Relaxed surfaces of K2Si2O5 (C2/c)

Miller indices refer to the conventional cell with roughly a = 20.4 Å, b = 7.5 Å, c = 13.2 Å, beta = 118.0°. A slab's termination, or an adsorbate's site, needn't be the most stable one. Unless it was free, the lattice is the bulk crystal's, which may come from another functional.

A (100) slab (24 K, 60 O and 24 Si atoms), relaxed in r2SCAN with the first 56 atoms held:
108
Lattice="7.3584 0 0 0 12.8964 0 0 0 33.4444" pbc="T T F"
O 1.898 0.006 12.181
O 5.461 6.454 12.181
O 2.212 2.497 13.11
O 5.147 8.945 13.11
K 0.843 4.739 13.366
K 6.515 11.187 13.366
Si 1.778 1.031 13.458
Si 5.581 7.479 13.458
K 4.43 3.792 13.726
K 2.929 10.24 13.726
O 0.187 0.911 13.912
O 7.172 7.359 13.912
O 2.628 0.366 14.704
O 4.73 6.814 14.704
O 5.111 1.293 14.76
O 2.247 7.741 14.76
O 6.81 3.308 14.991
O 0.549 9.756 14.991
Si 6.675 1.742 15.055
Si 0.684 8.191 15.055
O 2.731 5.117 15.164
O 4.627 11.565 15.164
Si 4.12 0.134 15.378
Si 3.239 6.583 15.378
O 7.171 1.077 16.484
O 0.188 7.525 16.484
K 2.249 3.005 16.583
K 5.11 9.453 16.583
K 5.928 5.07 16.861
K 1.431 11.518 16.861
O 3.867 0.549 16.96
O 3.491 6.997 16.96
Si 6.918 1.492 18.067
Si 0.44 7.94 18.067
O 6.41 2.957 18.28
O 0.948 9.406 18.28
Si 2.995 6.332 18.39
Si 4.363 12.78 18.39
O 3.131 4.767 18.454
O 4.228 11.215 18.454
O 5.926 0.333 18.684
O 1.051 1.26 18.74
O 1.432 6.782 18.684
O 6.307 7.708 18.74
O 3.493 0.715 19.532
O 3.866 7.163 19.532
K 0.751 4.282 19.718
K 6.608 10.73 19.718
Si 1.902 0.595 19.986
Si 5.457 7.043 19.986
K 4.522 3.335 20.078
K 2.836 9.783 20.078
O 5.891 5.578 20.335
O 1.468 12.026 20.335
O 1.782 1.62 21.263
O 5.577 8.069 21.263
K 7.052 1.457 8.145
K 0.306 7.906 8.145
O 1.761 5.483 8.555
O 5.597 11.931 8.555
O 4.94 1.359 9.63
O 2.419 7.807 9.63
O 0.639 3.251 9.671
Si 2.7 6.276 9.721
O 6.72 9.699 9.671
Si 4.659 12.724 9.721
Si 0.804 4.799 9.757
O 4.271 5.888 9.826
Si 6.555 11.247 9.757
O 3.088 12.337 9.826
O 6.818 5.736 9.963
O 0.541 12.184 9.963
K 3.121 2.779 10.633
K 4.237 9.227 10.633
O 1.879 5.407 10.923
Si 5.457 5.436 10.88
Si 1.902 11.884 10.88
O 5.479 11.855 10.923
O 5.362 3.965 11.391
O 1.996 10.414 11.391
K 6.713 1.84 11.464
K 0.646 8.288 11.464
K 3.033 6.234 21.98
K 4.325 12.682 21.98
O 1.683 4.109 22.054
O 5.675 10.557 22.054
O 5.558 2.667 22.522
O 1.8 9.116 22.522
Si 1.777 2.638 22.565
Si 5.581 9.086 22.565
K 6.8 5.295 22.812
K 0.558 11.743 22.812
O 3.139 2.338 23.482
O 4.22 8.786 23.482
O 0.592 2.186 23.618
O 6.767 8.634 23.618
Si 6.379 1.798 23.723
Si 4.483 3.275 23.687
Si 0.979 8.246 23.723
Si 2.875 9.724 23.687
O 6.098 0.267 23.814
O 4.318 4.823 23.773
O 1.261 6.715 23.814
O 3.041 11.271 23.773
O 5.44 2.592 24.889
O 1.918 9.04 24.889
K 3.986 0.169 25.299
K 3.373 6.617 25.299

A (201) slab (24 K, 60 O and 24 Si atoms), relaxed in r2SCAN with the first 42 atoms held:
108
Lattice="7.3584 0 0 3.6792 19.9202 0 0 0 27.1354" pbc="T T F"
K 5.928 0.829 11.503
O 1.051 5.076 11.568
Si 4.363 17.148 11.688
K 2.836 13.711 11.825
K 6.608 14.718 11.937
O 5.926 5.876 12.04
Si 6.918 4.563 12.062
O 5.577 11.645 12.098
Si 6.918 18.726 12.134
O 5.926 17.414 12.156
K 6.608 8.572 12.259
K 2.836 9.579 12.371
Si 4.363 6.142 12.507
O 8.409 18.213 12.628
K 2.249 2.54 12.693
O 2.731 0.014 12.992
O 8.826 15.59 13.076
O 3.493 17.367 13.084
O 4.228 7.564 13.164
Si 9.26 17.054 13.434
O 3.867 4.898 13.476
O 7.171 4.211 13.659
Si 5.457 11.975 13.702
O 6.81 1.545 13.972
O 8.307 9.095 14.143
O 3.866 11.662 14.051
O 5.891 13.439 14.06
K 1.431 6.568 14.443
O 6.307 10.815 14.507
Si 6.675 2.967 14.628
K 4.522 19.45 14.765
K 4.43 0.537 14.876
Si 7.799 10.302 15.001
O 8.79 11.615 14.98
O 9.14 17.384 15.038
O 5.111 3.233 15.095
Si 4.12 4.545 15.074
K 8.109 14.311 15.199
K 4.522 15.318 15.31
Si 2.995 11.881 15.447
O 2.628 4.032 15.568
K 5.11 8.279 15.632
O 5.702 2.362 7.816
O 4.103 0.125 8.196
Si 5.485 0.897 8.204
O 3.385 17.396 8.293
O 9.161 12.363 8.393
K 3.722 14.795 8.6
O 5.394 19.239 8.69
O 2.73 9.826 8.845
O 6.635 0.075 8.913
K 7.881 8.599 8.874
K 0.677 3.373 9.023
O 1.87 5.798 9.116
Si 3.937 18.621 9.076
K 4.144 7.894 9.278
Si 2.908 0.171 9.391
Si 2.66 11.285 9.361
K 4.177 3.903 9.509
O 6.585 12.376 9.699
Si 8.16 12.788 9.674
O 2.673 1.656 9.86
O 4.083 11.945 9.894
K 8.664 16.832 9.881
O 8.376 14.304 10.03
O 5.765 9.817 10.137
Si 5.535 11.34 10.45
O 8.957 11.645 10.64
O 7.237 19.108 10.551
Si 1.885 6.199 10.66
O 3.903 18.42 10.723
O 4.219 15.735 11.019
O 3.495 5.929 11.134
O 1.452 7.668 11.076
O 6.372 3.382 11.158
O 7.543 3.18 16.002
O 4.666 5.727 15.978
O 2.227 1.44 16.059
O 3.14 13.294 16.116
O 3.456 10.609 16.413
Si 1.794 2.909 16.476
O 5.76 17.384 16.495
O 7.48 9.921 16.584
Si 9.182 17.689 16.686
O 8.952 19.212 16.999
O 6.341 14.725 17.105
O 3.276 17.084 17.241
O 8.364 7.453 17.276
K 6.053 12.196 17.255
O 8.132 16.653 17.436
Si 6.556 16.241 17.461
K 6.86 5.205 17.626
Si 8.129 8.937 17.744
Si 4.699 17.744 17.774
K 6.894 1.214 17.857
O 1.809 3.311 18.019
K 3.003 5.736 18.112
Si 3.421 10.408 18.059
O 4.402 9.033 18.223
K 3.157 0.509 18.262
O 4.628 19.203 18.29
O 1.964 9.79 18.445
K 3.636 14.233 18.536
O 5.556 16.666 18.743
O 3.973 11.633 18.843
Si 5.552 8.212 18.931
O 6.935 8.984 18.939
O 5.336 6.747 19.319

A (11-2) slab (36 K, 90 O and 36 Si atoms), relaxed in r2SCAN with the first 74 atoms held:
162
Lattice="10.9257 0 0 -0.2647 16.4086 0 0 0 31.051" pbc="T T F"
O 8.447 1.717 12.007
K 7.857 10.094 12.008
O 10.336 13.542 12.096
O 4.879 5.084 12.34
O 2.829 3.354 12.587
K 3.293 13.934 12.601
K 7.208 14.015 12.551
Si 9.49 0.799 12.894
K 2.021 0.871 12.989
O 3.087 10.155 12.954
K 0.457 4.118 13.255
O 10.052 11.243 13.29
Si 3.913 4.191 13.35
K 9.846 7.464 13.643
O 10.575 1.636 13.657
K 5.931 7.384 13.693
O 8.26 16.314 13.904
O 2.803 7.857 14.148
O 4.957 3.273 14.237
K 5.282 11.305 14.236
Si 2.514 9.478 14.35
O 5.244 13.894 14.303
O 3.265 5.31 14.362
O 0.865 9.582 14.367
K 7.925 3.79 14.47
O 7.171 9.568 14.505
O 6.334 1.123 14.612
Si 10.744 10.815 14.719
O 2.22 15.225 14.738
K -0.232 14.445 14.794
Si 7.649 0.347 15.243
O 3.757 1.097 15.161
Si 2.698 6.592 15.216
Si 5.117 2.013 15.295
O 1.082 6.357 15.441
O 10.201 4.404 15.542
O 7.446 6.276 15.455
O 0.46 12.005 15.509
O 3.215 10.132 15.596
O 9.579 10.052 15.61
Si 7.963 9.816 15.835
Si 5.544 14.396 15.756
Si 3.012 16.062 15.808
O 6.904 15.312 15.89
O 8.441 1.184 16.313
K 10.893 1.964 16.257
Si -0.083 5.594 16.332
O 4.327 15.285 16.439
O 3.49 6.84 16.546
K 2.736 12.619 16.581
O 5.417 2.515 16.748
O 9.796 6.827 16.684
Si 8.147 6.93 16.701
O 7.396 11.098 16.689
K 5.379 5.104 16.815
O 5.704 13.136 16.814
O 7.858 8.552 16.903
O 2.401 0.095 17.147
K 0.815 8.944 17.408
K 4.73 9.025 17.358
O 0.086 14.773 17.394
Si 6.748 12.218 17.701
O 0.609 5.165 17.761
K 10.204 12.29 17.796
O 7.574 6.253 18.097
K 8.64 15.537 18.062
Si 1.171 15.61 18.157
K 3.453 2.394 18.5
K 7.368 2.475 18.45
O 7.832 13.054 18.464
O 5.782 11.324 18.711
O 0.325 2.867 18.955
K 2.804 6.315 19.043
O 2.214 14.692 19.044
K 6.947 4.381 8.14
O 4.775 8.486 8.089
K 2.662 9.953 8.311
O 3.014 14.758 8.53
K 8.437 0.082 8.689
O 5.82 15.339 8.672
Si 5.922 9 8.96
K 8.125 12.726 9.209
Si 4.559 14.557 9.172
O 4.92 12.933 9.278
O 0.452 5.181 9.354
O 7.252 8.227 9.352
O 7.895 2.446 9.487
O 5.912 10.503 9.501
O 9.608 14.65 9.741
O 2.602 0.762 9.812
K 2.249 3.27 9.822
O 8.841 6.131 9.753
O 4.923 3.854 9.893
Si 2.464 15.619 9.876
K 5.343 1.297 10.215
O 6.244 6.064 10.346
K 10.351 8.6 10.252
Si 10.24 5.36 10.43
Si 5.076 11.725 10.355
Si 7.613 6.935 10.455
O 3.573 11.168 10.599
O 3.956 15.18 10.628
O 1.841 9.23 10.691
O 9.775 11.274 10.669
O 1.222 14.919 10.728
Si 8.295 2.958 10.927
O 9.63 3.902 11.012
Si 5.72 4.625 11.004
Si 10.503 14.824 11.019
K 2.323 6.596 11.154
Si 2.375 10.472 11.507
O 7.062 3.87 11.586
O 5.945 12.03 11.62
O 10.714 6.241 11.684
O 7.891 7.608 11.839
O 1.292 11.674 11.792
Si 10.586 11.915 11.866
O 10.002 16.09 11.943
O 0.659 0.319 19.108
Si 0.075 4.493 19.185
O 2.77 8.801 19.212
O 9.369 4.735 19.259
O 4.716 4.379 19.431
O -0.053 10.168 19.367
Si 8.285 5.937 19.544
O 3.599 12.538 19.465
K 8.338 9.813 19.897
Si 0.158 1.585 20.032
Si 4.941 11.784 20.047
O 1.031 12.507 20.039
Si 2.366 13.45 20.123
O 9.439 1.489 20.323
O 6.705 1.229 20.423
O 0.886 5.135 20.382
O 8.82 7.179 20.36
O 7.088 5.24 20.452
Si 3.048 9.473 20.596
Si 0.421 11.049 20.621
Si 5.585 4.683 20.696
O 4.417 10.345 20.705
K 0.31 7.808 20.799
K 5.318 15.111 20.836
Si 8.197 0.789 21.175
O 5.738 12.554 21.158
K 8.412 13.138 21.229
O 8.059 15.646 21.239
O 1.053 1.759 21.31
O 1.82 10.277 21.298
O 4.749 5.906 21.55
O 2.766 13.963 21.564
O 3.409 8.181 21.699
O 10.209 11.228 21.697
O 5.741 3.476 21.773
K 2.536 3.683 21.842
Si 6.102 1.852 21.879
Si 4.739 7.408 22.091
O 4.841 1.07 22.379
K 2.224 16.326 22.362
O 7.647 1.651 22.521
K 7.999 6.455 22.74
K 3.714 12.027 22.911
O 5.886 7.922 22.962
